Relaxed crystal structures

H3O2 (C2/c), relaxed in r2SCAN+rVV10:
{"group": "C2/c", "cell": {"a": 8.564, "b": 9.234, "c": 4.318, "beta": 116.56}, "sites": [["H", "8f", 0.1075, 0.1368, 0.0769], ["H", "8f", 0.1139, 0.3349, 0.6106], ["H", "8f", 0.1851, 0.4737, 0.4856], ["O", "8f", 0.0102, 0.1742, 0.5913], ["O", "8f", 0.1949, 0.4175, 0.6894]]}

(H3O)2TiF6 (P321), relaxed in r2SCAN+rVV10:
{"group": "P321", "cell": {"a": 5.362, "c": 5.478}, "sites": [["Ti", "1a", 0, 0, 0], ["O", "2d", "1/3", "2/3", 0.3331], ["H", "6g", 0.1476, 0.4939, 0.2804], ["F", "6g", 0.1173, 0.3188, 0.7955]]}

(H3O)2TiF6 (P41212), relaxed in r2SCAN+rVV10:
{"group": "P4_12_12", "cell": {"a": 5.316, "c": 19.901}, "sites": [["Ti", "4a", 0.0625, 0.0625, 0], ["F", "8b", 0.3609, 0.1283, 0.0477], ["F", "8b", 0.0355, 0.7693, 0.0506], ["F", "8b", 0.8835, 0.232, 0.0676], ["O", "8b", 0.4654, 0.5822, 0.07], ["H", "8b", 0.4557, 0.3941, 0.0667], ["H", "8b", 0.2906, 0.6526, 0.0649], ["H", "8b", 0.5415, 0.6395, 0.1138]]}

Cu(NH3)Cl (I213), relaxed in r2SCAN+rVV10:
{"group": "I2_13", "cell": {"a": 8.255}, "sites": [["Cu", "8a", 0.3719, 0.3719, 0.3719], ["N", "8a", 0.2403, 0.2403, 0.2403], ["H", "24c", 0.1612, 0.3076, 0.1726], ["Cl", "8a", 0.0185, 0.0185, 0.0185]]}

Cu(NH3)Cl (I213), relaxed in r2SCAN:
{"group": "I2_13", "cell": {"a": 8.36}, "sites": [["Cu", "8a", 0.3729, 0.3729, 0.3729], ["N", "8a", 0.2427, 0.2427, 0.2427], ["H", "24c", 0.1635, 0.3089, 0.1771], ["Cl", "8a", 0.0179, 0.0179, 0.0179]]}

SnH6S2Cl6 (P321), relaxed in r2SCAN+rVV10:
{"group": "P321", "cell": {"a": 7.09, "c": 6.139}, "sites": [["Sn", "1a", 0, 0, 0], ["H", "6g", 0.1606, 0.5089, 0.1986], ["S", "2d", "1/3", "2/3", 0.3116], ["Cl", "6g", 0.1656, 0.3289, 0.7755]]}

SnH6S2Cl6 (P213), relaxed in r2SCAN+rVV10:
{"group": "P2_13", "cell": {"a": 10.222}, "sites": [["Sn", "4a", -0.0056, -0.0056, -0.0056], ["S", "4a", 0.2336, 0.2336, 0.2336], ["S", "4a", 0.7402, 0.7402, 0.7402], ["Cl", "12b", 0.2329, -0.0181, 1.0037], ["Cl", "12b", 0.7541, 1.0002, -0.0116], ["H", "12b", 0.3555, 0.2694, 0.1927], ["H", "12b", 0.6944, 0.8001, 0.8499]]}

SrCl2·6H2O (P321), relaxed in r2SCAN+rVV10:
{"group": "P321", "cell": {"a": 7.882, "c": 4.013}, "sites": [["Sr", "1a", 0, 0, 0], ["O", "3e", 0.3247, 0, 0], ["O", "3f", 0.7767, 0, 0.5], ["H", "6g", 0.0983, 0.4475, 0.0997], ["H", "6g", 0.113, 0.7575, 0.5184], ["Cl", "2d", "1/3", "2/3", 0.4266]]}
